Relaxed structures: amorphous SiO2/HfO2 with an oxide layer of 75% Mo and 25% Ga

Each slab has the added oxide between SiO2 below and HfO2 above. Learned potentials melted, quenched and relaxed it. DFT then relaxed only its middle, for up to 12 steps.

A slab (Ga2Hf24Mo6O117Si24), relaxed in r2SCAN:
173
Lattice="10.5 0 0 0 10.5 0 0 0 30" pbc="T T F"
O 1.223 1.496 5.205
O 0.797 4.043 5.198
O 8.543 4.627 5.174
O 10.306 6.548 5.196
O 5.775 4.204 5.435
O 3.434 2.932 5.489
O 0.224 9.252 5.534
Si 10.056 5 5.678
Si 1.808 2.898 5.814
Si 1.114 0.074 5.986
Si 7.151 4.893 5.998
O 6.842 6.506 6.03
O 2.092 7.518 6.026
O 2.669 10.062 6.04
Si 0.482 7.724 6.078
O 4.549 8.046 6.336
Si 4.738 3.371 6.392
Si 3.081 8.616 6.674
Si 5.918 7.465 6.967
O 5.706 2.26 7.162
O 10.038 4.964 7.31
O 0.391 0.531 7.355
O 7.397 4.171 7.445
O 6.677 8.809 7.449
O 8.363 1.619 7.54
O 1.788 3.089 7.452
O 4.088 4.281 7.588
O 0.072 7.45 7.654
Si 7.131 2.637 7.929
Si 9.507 0.617 8.162
O 2.691 8.867 8.239
Si 2.647 4.184 8.324
O 1.87 5.605 8.313
Si 0.286 5.98 8.334
O 5.611 6.534 8.259
O 8.942 9.605 8.267
Si 7.537 9.067 8.795
O 7.04 2.529 9.517
O 4.505 10.315 9.497
Si 3.051 9.6 9.61
O 9.868 0.988 9.701
Si 6.507 6.421 9.655
O 7.48 7.721 9.665
O 2.008 3.768 9.838
O 7.6 5.232 9.755
O 6.993 10.203 9.822
O 0.103 5.841 9.932
O 2.136 0.299 10.228
Si 0.706 4.467 10.653
O 3.101 8.403 10.7
Si 5.632 10.433 10.655
O 9.702 3.82 10.874
O 5.487 6.327 10.912
Si 7.091 2.25 11.114
Si 8.309 4.699 11.122
Si 9.658 0.64 11.267
O 5.758 1.373 11.392
O 8.362 1.478 11.741
O 9.31 9.613 11.71
Si 2.102 0.788 11.796
O 7.183 3.706 11.784
O 5.282 9.361 11.822
O 0.526 1.048 12.082
O 2.833 2.225 12.13
O 1.407 4.57 12.109
O 8.452 5.937 12.119
Si 3.78 8.775 12.132
O 4.052 4.697 12.418
Si 4.965 6.066 12.439
Si 2.735 3.782 12.628
O 2.854 10.065 12.644
O 4.007 7.35 12.879
Ga 9.074 9.25 13.438
O 6.19 5.96 13.493
Mo 8.08 6.079 14.025
O 9.132 7.536 13.969
O 2.485 3.685 14.258
O 9.036 4.753 14.389
O 7.34 9.697 14.576
O 10.148 10.059 14.607
O 6.923 3.218 14.76
O 3.604 8.658 15.397
O 0.533 1.901 15.837
Mo 2.023 2.869 15.826
O 7.56 6.479 15.803
O 2.053 6.543 16.097
O 5.95 1.094 16.221
Mo 7.028 10.138 16.233
O 3.249 1.821 16.277
Hf 10.233 0.099 16.381
Mo 7.007 2.786 16.364
O 8.297 1.184 16.52
Mo 3.402 7.443 16.548
O 4.871 6.376 16.768
O 5.749 9.1 17.008
O 5.546 3.561 17.139
O 8.368 3.78 17.095
O 1.767 4.035 17.142
O 8.602 9.35 17.095
O 1.276 9.597 17.136
Ga 6.617 6.515 17.281
O 3.336 7.978 18.472
O 6.976 7.787 18.729
O 6.836 5.287 18.751
O 10.258 0.217 18.945
O 10.436 2.671 18.917
O 3.307 2.709 19.021
O 3.424 5.193 18.969
O 10.393 5.23 18.986
O 10.355 8.103 18.983
Hf 1.635 9.215 19.014
O 3.446 10.39 19.018
O 6.883 10.401 18.98
O 7.015 2.741 19.12
Hf 5.093 3.822 19.136
Hf 8.732 3.905 19.09
Hf 5.151 9.215 19.076
Hf 1.661 3.967 19.177
Hf 8.607 9.091 19.2
Hf 3.407 1.284 20.436
Mo 10.402 1.363 20.374
Hf 3.407 6.533 20.407
Hf 6.889 6.486 20.43
Hf 10.416 6.622 20.413
O 5.106 7.699 20.442
Hf 6.891 1.267 20.458
O 1.746 7.673 20.508
O 5.133 2.382 20.644
O 8.87 2.348 20.732
O 1.474 2.364 20.72
O 8.58 7.655 20.691
O 8.527 5.1 20.827
O 1.457 10.435 20.796
O 5.213 5.136 20.857
O 1.662 5.157 20.89
O 5.177 10.391 20.866
O 8.72 10.404 20.863
O 3.387 1.039 22.523
O 6.892 1.04 22.523
O 10.38 1.043 22.528
O 3.396 6.294 22.528
O 6.891 6.292 22.532
O 10.39 6.295 22.537
O 3.391 3.766 22.714
O 6.89 3.765 22.723
O 10.388 3.769 22.726
O 3.387 9.014 22.722
O 6.89 9.012 22.724
O 10.386 9.014 22.729
Hf 1.641 4.885 23.012
Hf 5.141 4.883 23.011
Hf 8.638 4.884 23.018
Hf 1.637 10.131 23.011
Hf 5.139 10.128 23.006
Hf 8.636 10.132 23.012
Hf 3.389 2.296 24.105
Hf 6.887 2.292 24.109
Hf 10.386 2.296 24.113
Hf 3.389 7.545 24.115
Hf 6.888 7.544 24.119
Hf 10.388 7.548 24.122
O 1.636 1.004 24.479
O 5.139 1 24.475
O 8.634 1.001 24.486
O 1.642 3.445 24.535
O 5.135 3.442 24.535
O 8.636 3.443 24.543
O 5.139 6.25 24.488
O 1.647 6.253 24.487
O 8.637 6.252 24.494
O 1.638 8.696 24.543
O 5.138 8.694 24.538
O 8.636 8.695 24.547

A slab (Ga2Hf24Mo6O117Si24), relaxed in r2SCAN:
173
Lattice="10.5 0 0 0 10.5 0 0 0 30" pbc="T T F"
O 5.078 5.465 5.145
O 4.267 8.167 5.092
O 4.216 2.88 5.22
O 3.462 0.288 5.335
O 9.48 2.924 5.532
O 1.594 2.156 5.614
O 6.843 3.628 5.584
O 1.657 8.867 5.731
Si 5.261 3.991 5.845
Si 5.203 6.975 5.771
Si 3.259 9.254 5.842
Si 3.172 1.799 5.891
O 6.788 7.422 5.873
O 10.28 0.239 5.967
O 8.656 5.58 6.054
O 9.494 8.159 6.103
Si 0.085 1.847 6.163
Si 8.335 3.964 6.159
Si 8.275 7.118 6.535
Si 0.212 9.227 6.454
O 4.516 6.729 7.21
O 3.715 9.208 7.412
O 3.427 1.845 7.502
O 4.916 3.97 7.457
O 8.313 3.641 7.739
O 0.013 2.103 7.764
O 0.502 9.185 8.072
O 8.092 7.309 8.155
Si 3.869 7.798 8.21
Si 4.4 2.756 8.431
Si 9.313 2.744 8.633
O 2.362 7.375 8.638
O 5.733 1.923 8.825
Si 1.107 8.226 9.21
O 3.16 3.214 9.457
O 8.297 1.903 9.562
Si 8.77 7.245 9.62
O 10.39 7.28 9.631
O 0.106 3.358 9.681
O 4.616 7.599 9.668
Si 6.777 2.342 10.016
Si 1.643 2.825 10.101
O 8.425 5.843 10.21
O 1.583 1.213 10.257
O 6.555 3.846 10.424
O 8.155 8.55 10.44
O 1.568 9.109 10.469
Si 4.4 6.787 11.095
O 3.181 5.686 11.164
Si 1.935 10.481 11.23
O 6.468 1.487 11.365
Ga 7.248 5.223 11.374
O 3.579 10.45 11.454
O 1.899 3.398 11.62
O 5.764 6.228 11.676
Si 7.599 9.023 11.865
O 5.998 9.286 11.892
Si 2.182 4.881 12.126
O 3.815 7.889 12.166
Si 4.435 9.35 12.252
O 0.751 5.566 12.371
O 8.211 10.429 12.438
O 1.204 0.037 12.649
Si 7.363 1.284 12.672
O 8.433 5.124 12.776
O 8.084 7.947 12.962
O 8.37 2.446 13.097
Si 9.921 5.304 13.294
O 2.964 4.713 13.668
O 6.274 1.255 13.94
O 4.285 9.793 13.865
O 3.475 2.089 14.058
Ga 0.353 0.022 14.201
O 10.236 3.996 14.223
O 10.01 6.621 14.257
Si 9.023 7.872 14.259
Si 9.212 2.763 14.463
Mo 4.609 0.9 14.628
O 9.748 9.189 14.721
O 10.063 1.484 14.862
Mo 3.439 3.997 15.264
O 7.871 7.389 15.407
O 1.791 10.342 15.514
O 8.135 3.154 15.65
O 5.106 3.292 15.688
O 6.645 9.968 15.805
O 2.049 3.121 16.141
O 4.404 0.784 16.331
O 3.563 5.326 16.297
O 6.761 5.267 16.929
O 3.48 8.578 16.934
Hf 6.734 3.2 16.982
Mo 7.667 6.776 17.058
Mo 2.179 9.828 17.162
O 9.277 6.109 17.404
Mo 7.011 9.97 17.445
O 10.17 1.79 17.455
O 6.241 8.002 17.492
O 7.428 1.323 17.634
O 8.537 8.861 17.558
Mo 1.15 2.708 17.735
O 0.773 9.012 17.676
O 2.088 1.072 18.025
O 0.309 4.243 18.106
O 5.586 10.054 18.636
Hf 4.456 8.164 18.691
O 5.643 3.51 18.804
O 8.273 3.41 19.047
O 2.651 3.507 18.989
O 5.434 6.379 19.117
O 2.994 6.614 19.205
O 7.963 6.816 19.208
O 3.023 9.587 19.171
Hf 9.093 1.487 19.291
Hf 9.438 5.217 19.42
Hf 4.231 4.848 19.474
Hf 9.252 8.607 19.503
O 7.949 10.271 19.46
O 0.403 2.211 19.792
O 0.018 7.102 19.807
O 10.453 10.147 20.037
Hf 1.869 10.249 20.616
Hf 6.742 3.203 20.656
O 0.436 4.847 20.733
Hf 1.716 6.609 20.718
O 5.44 8.43 20.672
O 5.68 1.506 20.824
Hf 1.728 3.246 20.792
Hf 6.63 6.666 20.767
Hf 6.429 10.217 20.777
O 8.269 1.706 21.146
O 5.543 4.836 21.061
O 8.128 5.047 21.12
O 2.692 1.469 21.24
O 2.96 4.93 21.21
O 8.086 8.41 21.207
O 2.428 8.432 21.309
O 1.657 3.217 22.866
O 6.905 3.218 22.866
O 1.657 6.718 22.864
O 6.907 6.714 22.864
O 1.657 10.219 22.865
O 6.907 10.216 22.865
O 4.185 3.221 23.065
O 9.435 3.212 23.066
O 4.186 6.718 23.063
O 9.436 6.715 23.062
O 4.185 10.218 23.066
O 9.437 10.215 23.064
Hf 3.075 1.469 23.349
Hf 3.074 4.97 23.35
Hf 8.325 4.965 23.349
Hf 3.074 8.467 23.349
Hf 8.325 8.466 23.349
Hf 8.324 1.464 23.351
Hf 0.411 3.213 24.452
Hf 5.66 3.218 24.453
Hf 0.41 6.714 24.451
Hf 5.662 6.716 24.451
Hf 0.413 10.213 24.452
Hf 5.66 10.216 24.452
O 1.708 1.465 24.823
O 6.955 1.466 24.821
O 1.708 4.968 24.823
O 6.959 4.969 24.824
O 1.708 8.466 24.823
O 6.957 8.469 24.821
O 4.514 1.47 24.878
O 9.767 1.463 24.877
O 4.517 4.97 24.876
O 9.768 4.964 24.874
O 4.516 8.466 24.876
O 9.767 8.464 24.876

A slab (Ga2Hf24Mo6O117Si24), relaxed in r2SCAN:
173
Lattice="10.5 0 0 0 10.5 0 0 0 30" pbc="T T F"
O 6.141 0.869 5.076
O 4.824 8.987 5.197
O 6.362 3.542 5.302
O 5.346 5.989 5.254
O 8.602 1.873 5.363
O 3.577 0.885 5.696
Si 7.016 2.098 5.702
Si 4.957 0.007 5.804
O 0.947 1.643 5.837
O 10.083 3.88 5.825
O 1.465 5.712 5.93
O 9.335 6.486 5.887
Si 5.143 7.518 5.864
Si 9.977 2.309 6.171
Si 5.979 4.816 6.232
O 6.708 7.78 6.344
Si 10.425 5.354 6.382
Si 2.174 0.802 6.516
O 1.809 9.721 6.488
O 3.753 7.246 6.727
Si 7.979 6.825 6.762
O 7.331 5.355 6.951
Si 2.366 6.455 7.081
O 6.782 2.084 7.315
O 5.356 10.391 7.401
O 5.014 4.557 7.513
O 1.222 7.476 7.626
O 9.706 1.882 7.718
Si 1.21 9.049 7.836
O 10.347 5.186 7.997
O 2.41 1.189 8.113
O 8.545 7.534 8.082
O 10.334 9.829 8.111
Si 6.513 0.741 8.172
O 2.702 5.34 8.208
O 7.905 10.429 8.191
Si 9.359 0.531 8.552
Si 4.13 4.897 8.829
O 2.271 9.211 9.07
O 3.794 3.322 9.37
Si 2.874 1.984 9.467
Si 9.799 5.471 9.52
O 6.182 1.127 9.717
Si 8.496 7.437 9.664
O 4.924 5.769 9.866
O 8.054 5.812 9.873
O 10.058 7.039 10.025
O 4.785 8.864 10.028
O 9.558 0.801 10.105
O 1.509 2.421 10.201
Si 3.326 9.602 10.214
O 3.526 0.723 10.29
O 7.54 8.545 10.276
O 10.222 4.302 10.479
Ga 6.31 5.701 11.03
Si 6.057 8.656 11.046
Si 0.698 3.277 11.28
Si 6.291 1.075 11.353
O 2.692 9.1 11.62
Si 9.294 1.097 11.664
O 7.768 1.532 11.828
O 6.034 7.29 11.871
O 6.097 10.045 11.875
O 6.704 4.307 12.041
O 5.296 2.072 12.138
O 10.27 2.278 12.142
O 1.636 4.111 12.244
O 2.621 6.524 12.315
O 9.596 10.237 12.495
O 4.179 4.392 12.657
Si 5.535 3.533 12.825
Si 2.623 8.049 12.828
Si 2.73 5.032 12.986
O 9.26 7.546 13.106
O 3.977 8.276 13.73
O 1.324 8.425 13.746
Mo 10.008 8.919 13.732
O 5.917 3.338 14.413
O 2.467 5.147 14.53
O 0.625 0.528 14.744
O 8.609 4.226 14.889
O 5.096 6.025 15.056
Mo 4.863 7.687 15.23
O 6.457 8.482 15.163
O 9.272 9.143 15.263
O 0.348 5.582 15.994
O 3.676 3.241 16.099
Ga 1.986 4.501 16.127
Mo 9.122 5.3 16.089
O 8.259 6.919 16.107
Mo 5.379 3.403 16.2
Mo 0.655 1.109 16.349
O 1.05 2.841 16.3
O 3.503 8.074 16.375
O 5.89 1.933 17
Mo 7.434 8.398 17.038
O 9.58 0.89 17.115
O 6.54 9.971 17.136
O 1.845 0.074 17.308
O 5.816 4.711 17.306
O 5.933 7.447 17.471
O 8.828 4.575 17.69
O 2.628 5.105 17.657
O 8.767 9.102 17.969
Hf 2.847 8.347 18.247
Hf 5.791 0.56 18.68
O 4.088 9.92 18.664
O 1.178 7.27 18.861
O 7.795 6.991 18.988
O 7.658 1.616 19.055
O 4.118 1.901 19.069
O 3.928 7.03 19.107
Hf 9.253 0.415 19.201
O 0.555 1.556 19.205
Hf 5.775 6.032 19.166
Hf 2.476 0.706 19.256
O 0.453 4.635 19.408
Hf 2.408 5.518 19.54
Hf 9.062 5.366 19.6
O 7.163 4.509 19.822
O 4.444 4.685 19.902
O 1.919 9.45 19.939
O 6.803 9.778 19.894
O 9.519 9.339 20.455
Hf 7.629 2.775 20.734
Hf 0.525 3.015 20.712
Hf 0.679 8.062 20.694
Hf 7.677 8.209 20.686
Hf 4.043 2.97 20.782
O 2.281 3.985 20.927
O 6.132 6.892 20.998
O 2.416 1.533 21.121
O 9.301 1.504 21.083
O 5.826 1.896 21.128
O 9.266 3.999 21.073
O 9.41 6.823 21.073
O 2.096 6.735 21.222
O 0.603 2.768 22.825
O 4.097 2.77 22.823
O 7.605 2.767 22.822
O 0.602 8.017 22.82
O 4.097 8.02 22.82
O 7.605 8.018 22.817
O 0.606 0.241 23.014
O 4.105 0.245 23.014
O 7.606 0.242 23.015
O 0.608 5.489 23.015
O 4.105 5.493 23.014
O 7.607 5.491 23.009
Hf 2.355 1.362 23.307
Hf 5.856 1.359 23.306
Hf 9.357 1.359 23.307
Hf 2.355 6.611 23.306
Hf 5.857 6.609 23.301
Hf 9.357 6.608 23.302
Hf 0.606 4.024 24.409
Hf 4.105 4.027 24.406
Hf 7.607 4.026 24.402
Hf 0.605 9.273 24.404
Hf 4.104 9.276 24.404
Hf 7.606 9.272 24.402
O 2.354 2.734 24.779
O 5.854 2.735 24.774
O 9.356 2.732 24.777
O 2.358 5.176 24.836
O 5.858 5.175 24.829
O 9.354 5.175 24.831
O 2.353 7.984 24.775
O 5.855 7.983 24.769
O 9.355 7.981 24.772
O 2.356 10.426 24.833
O 5.855 10.424 24.832
O 9.356 10.422 24.834

A slab (Ga2Hf24Mo6O117Si24), relaxed in r2SCAN:
173
Lattice="10.5 0 0 0 10.5 0 0 0 30" pbc="T T F"
O 1.266 4.502 5.08
O 0.423 7.21 5.188
O 9.204 5.132 5.256
O 2.024 1.841 5.405
O 6.231 4.824 5.444
O 7.524 7.031 5.513
O 1.295 9.807 5.473
Si 0.225 5.643 5.644
O 9.134 9.117 5.628
O 6.347 9.361 5.594
O 3.734 3.728 5.788
Si 2.143 3.384 5.909
Si 7.704 5.474 5.851
Si 0.193 8.676 5.913
O 3.873 10.435 5.997
Si 2.305 0.413 6.138
Si 7.675 8.526 6.075
Si 4.957 4.532 6.473
Si 5.14 9.681 6.67
O 4.251 5.845 7.111
O 0.579 5.734 7.238
O 7.866 5.01 7.4
O 4.654 8.32 7.409
O 1.551 3.405 7.45
O 0.396 8.59 7.505
O 2.048 0.667 7.722
O 5.615 3.677 7.69
O 7.579 8.41 7.7
O 5.914 10.472 7.871
O 7.849 2.363 8.139
Si 7.139 3.821 8.219
Si 4.088 7.032 8.199
Si 1.022 4.642 8.362
O 10.254 1.304 8.514
O 2.556 7.418 8.549
Si 7.001 9.549 8.695
Si 1.189 8.236 8.853
Si 1.154 0.686 9.029
O 8.304 10.388 9.01
Si 8.756 1.406 9.064
O 10.251 4.623 9.384
O 2.265 4.885 9.429
O 4.945 6.7 9.529
O 1.268 9.666 9.636
O 0.219 7.269 9.737
O 7.181 4.229 9.769
O 1.634 1.766 10.107
O 6.36 9.219 10.136
Si 10.257 5.899 10.453
O 8.652 1.823 10.601
O 8.766 5.975 11.045
Si 2.33 4.93 11.078
Si 4.983 6.51 11.148
Si 7.573 4.871 11.185
O 4.209 10.226 11.453
O 0.904 5.559 11.562
O 3.574 5.83 11.563
Si 5.613 9.409 11.559
Si 1.513 2.172 11.663
O 6.215 5.596 11.658
O 2.503 3.464 11.761
O 5.199 7.895 11.934
Si 8.952 2.355 12.078
O 0.044 2.624 12.176
O 8.08 3.725 12.227
O 1.927 0.842 12.456
O 6.523 10.136 12.703
Si 3.28 0.011 12.78
O 8.528 1.243 13.17
O 2.921 9.135 13.545
O 4.185 0.99 13.699
Si 7.339 0.41 13.897
O 5.412 4.284 13.964
O 7.493 6.041 14.429
O 4.726 7.092 14.506
Hf 4.438 2.653 14.648
O 2.658 3.383 14.725
O 7.956 9.616 14.815
Mo 5.875 5.782 14.875
O 6.668 1.369 15.004
Hf 3.033 8.155 15.239
O 2.152 6.417 15.526
Ga 1.878 4.668 15.716
O 1.241 9.288 15.841
O 6.606 7.664 16.222
O 0.15 4.453 16.414
O 4.783 2.177 16.52
O 5.463 5.137 16.545
Mo 7.735 8.934 16.501
O 4.026 9.218 16.572
O 10.091 1.81 16.738
O 7.903 3.466 16.965
O 9.371 9.904 17.084
O 1.919 0.909 17.288
Hf 6.764 1.726 17.272
O 2.995 4.061 17.266
Mo 0.698 10.045 17.336
O 6.577 10.078 17.264
Mo 9.649 3.314 17.371
O 8.798 7.537 17.473
O 3.998 7.004 17.676
Mo 4.125 5.261 18.024
Hf 3.604 1.72 18.098
Hf 4.759 8.796 18.348
O 1.185 8.688 18.362
O 7.864 1.399 18.834
O 5.504 1.867 18.846
O 6.687 8.03 19.015
O 3.772 10.446 19.011
O 10.213 3.471 19.116
O 5.31 4.612 19.101
O 7.648 5.557 19.165
Mo 8.339 7.19 19.192
O 0.229 0.601 19.301
O 10.265 6.342 19.444
O 2.904 5.514 19.485
O 2.842 2.638 19.642
Hf 1.656 7.257 19.921
O 3.61 8.219 20.003
Ga 1.072 2.103 20.1
O 9.024 8.546 20.243
Hf 6.752 1.674 20.577
O 7.839 3.32 20.855
Hf 10.13 4.848 20.913
Hf 6.58 4.847 20.977
O 1.291 8.804 21.044
Hf 3.2 10.006 21.005
Hf 10.072 10.081 20.963
Hf 3.413 4.188 21.11
O 5.191 3.227 21.204
O 1.187 3.547 21.242
O 4.895 0.527 21.406
O 8.422 0.679 21.435
O 1.511 0.77 21.444
O 4.784 5.763 21.457
O 1.267 6.037 21.465
O 8.392 5.955 21.451
O 3.136 4.736 23.096
O 6.639 4.727 23.099
O 10.136 4.731 23.096
O 3.131 9.982 23.096
O 6.637 9.978 23.101
O 10.127 9.981 23.099
O 3.136 2.006 23.297
O 6.636 2.003 23.304
O 10.134 2.006 23.3
O 3.134 7.258 23.282
O 6.633 7.252 23.289
O 10.131 7.256 23.286
Hf 1.383 0.892 23.585
Hf 4.884 0.892 23.591
Hf 8.385 0.889 23.593
Hf 1.382 6.141 23.574
Hf 4.882 6.139 23.579
Hf 8.383 6.137 23.579
Hf 3.136 3.478 24.682
Hf 6.638 3.474 24.686
Hf 10.138 3.477 24.684
Hf 3.132 8.722 24.675
Hf 6.634 8.719 24.68
Hf 10.132 8.72 24.678
O 1.385 4.766 25.047
O 1.387 2.326 25.113
O 4.885 2.326 25.118
O 8.387 2.324 25.12
O 4.883 4.765 25.051
O 8.388 4.764 25.054
O 1.384 7.571 25.101
O 4.88 7.57 25.105
O 8.383 7.568 25.106
O 1.379 10.011 25.05
O 4.879 10.01 25.054
O 8.382 10.008 25.059

A slab (Ga2Hf24Mo6O117Si24), relaxed in r2SCAN:
173
Lattice="10.5 0 0 0 10.5 0 0 0 30" pbc="T T F"
O 4.432 2.27 5.039
O 1.666 3.479 5.156
O 6.175 0.134 5.325
O 9.395 3.806 5.383
O 7.003 2.709 5.457
O 8.606 9.774 5.708
Si 5.783 1.675 5.766
Si 3.135 2.977 5.772
O 7.207 5.324 5.999
O 6.801 7.912 5.981
O 0.163 8.031 6.031
Si 0.353 3.848 6.108
Si 7.929 3.869 6.11
Si 7.053 9.508 6.151
O 0.58 0.2 6.265
O 3.737 4.37 6.337
Si 10.016 9.482 6.448
O 2.503 6.864 6.484
O 0.433 5.36 6.724
O 2.725 1.775 6.778
Si 6.63 6.561 6.886
Si 0.928 6.899 6.937
Si 3.577 5.791 7.083
O 5.041 6.431 7.175
Si 1.262 1.297 7.267
O 0.365 2.667 7.254
O 5.627 1.62 7.401
O 8.175 3.65 7.696
O 6.676 9.743 7.724
O 9.646 9.429 8.016
O 7.392 6.573 8.331
Si 6.426 0.661 8.459
O 2.892 5.455 8.515
O 0.65 7.372 8.492
O 1.536 0.612 8.696
O 7.923 1.244 8.721
Si 8.149 2.828 9.087
Si 10.136 8.459 9.211
Si 7.995 6.491 9.827
O 5.758 0.346 9.865
O 6.884 3.524 9.897
Si 3.014 4.867 9.991
O 8.858 7.848 9.999
O 9.448 2.906 10.08
O 2.307 3.409 10.059
Si 1.646 10.369 10.109
O 4.594 4.781 10.199
O 9.041 5.338 10.252
O 0.416 9.351 10.307
O 3.005 9.44 10.311
Si 6.051 4.627 10.786
O 6.728 6.125 10.781
O 4.23 2.006 10.997
O 1.724 1.054 11.193
Si 9.43 4.086 11.225
O 2.37 5.786 11.162
Si 5.386 0.951 11.307
Si 2.675 2.364 11.255
Si 3.566 9.208 11.807
O 0.231 4.588 12.026
O 6.645 1.564 12.1
O 4.26 7.715 12.206
O 4.748 10.232 12.163
O 5.949 4.09 12.306
O 8.441 3.558 12.408
Si 1.421 5.588 12.472
O 2.565 3.039 12.668
O 2.34 9.344 12.847
Si 6.99 2.971 12.872
O 0.965 7.102 12.901
Si 1.636 8.254 13.823
O 2.134 5.119 13.85
Mo 4.713 7.461 13.973
O 5.794 8.764 14.245
O 5.524 5.946 14.352
O 6.798 2.753 14.452
Mo 2.391 3.349 14.588
O 1.004 2.432 14.739
O 3.028 7.689 14.656
O 3.931 2.306 14.761
O 0.63 8.929 14.836
O 8.203 8.588 15.632
Hf 5.525 2.239 15.925
Ga 10.034 8.117 15.983
O 6.048 0.127 16.064
Ga 6.094 5.679 16.216
O 10.263 6.372 16.168
O 9.116 0.693 16.269
O 2.525 4.106 16.261
O 5.459 7.513 16.406
Mo 6.639 8.98 16.359
O 5.151 4.178 16.566
O 9.968 3.383 16.925
O 7.703 5.65 16.884
O 1.401 0.698 17.117
O 7.259 2.552 17.323
O 4.048 1.853 17.408
Mo 8.965 1.959 17.362
Hf 9.483 5.274 17.573
O 10.355 8.602 17.804
Hf 3.554 4.047 18.02
O 3.445 9.447 18.001
Mo 2.751 0.655 18.128
O 7.068 9.017 18.051
O 2.252 2.855 18.902
O 3.089 5.837 18.888
O 0.378 6.048 18.971
O 8.941 1.398 19.103
O 5.875 1.343 19.309
O 5.26 3.995 19.278
O 8.672 4.205 19.273
Hf 3.764 7.824 19.349
O 5.526 6.742 19.429
O 8.677 7.002 19.378
Mo 0.02 7.907 19.427
Hf 6.977 2.996 19.642
O 2.115 0.549 19.781
O 1.776 8.013 19.864
Hf 6.953 8.112 19.989
O 4.996 9.123 20.246
O 9.852 9.273 20.394
Hf 1.98 2.47 20.849
Hf 1.805 5.695 20.79
Hf 5.474 0.446 20.949
Hf 5.088 5.272 20.925
Hf 8.859 5.455 20.921
Hf 9.004 0.52 21.008
O 0.611 4.158 20.958
O 7.316 9.782 20.981
O 3.29 4.261 21.102
O 6.984 4.409 21.135
O 3.674 6.862 21.315
O 0.158 1.59 21.433
O 3.812 1.63 21.445
O 7.304 1.767 21.38
O 0.023 6.788 21.371
O 7.308 6.87 21.478
O 1.94 0.409 23.072
O 5.442 0.413 23.072
O 8.948 0.409 23.073
O 1.939 5.659 23.073
O 5.438 5.662 23.071
O 8.948 5.661 23.073
O 1.94 2.938 23.268
O 5.437 2.94 23.265
O 8.937 2.938 23.27
O 1.936 8.187 23.272
O 5.436 8.189 23.268
O 8.934 8.187 23.271
Hf 0.188 1.824 23.556
Hf 3.688 1.826 23.555
Hf 7.186 1.828 23.557
Hf 0.186 7.074 23.559
Hf 3.685 7.077 23.557
Hf 7.185 7.076 23.559
Hf 1.939 4.411 24.657
Hf 5.437 4.412 24.656
Hf 8.94 4.411 24.657
Hf 1.937 9.662 24.658
Hf 5.437 9.662 24.657
Hf 8.938 9.661 24.657
O 0.189 0.455 25.03
O 3.687 0.457 25.028
O 7.189 0.456 25.027
O 0.19 5.706 25.032
O 3.687 5.707 25.03
O 7.188 5.705 25.027
O 0.189 3.265 25.08
O 3.689 3.265 25.082
O 7.185 3.266 25.081
O 0.185 8.514 25.082
O 3.688 8.517 25.083
O 7.183 8.515 25.085
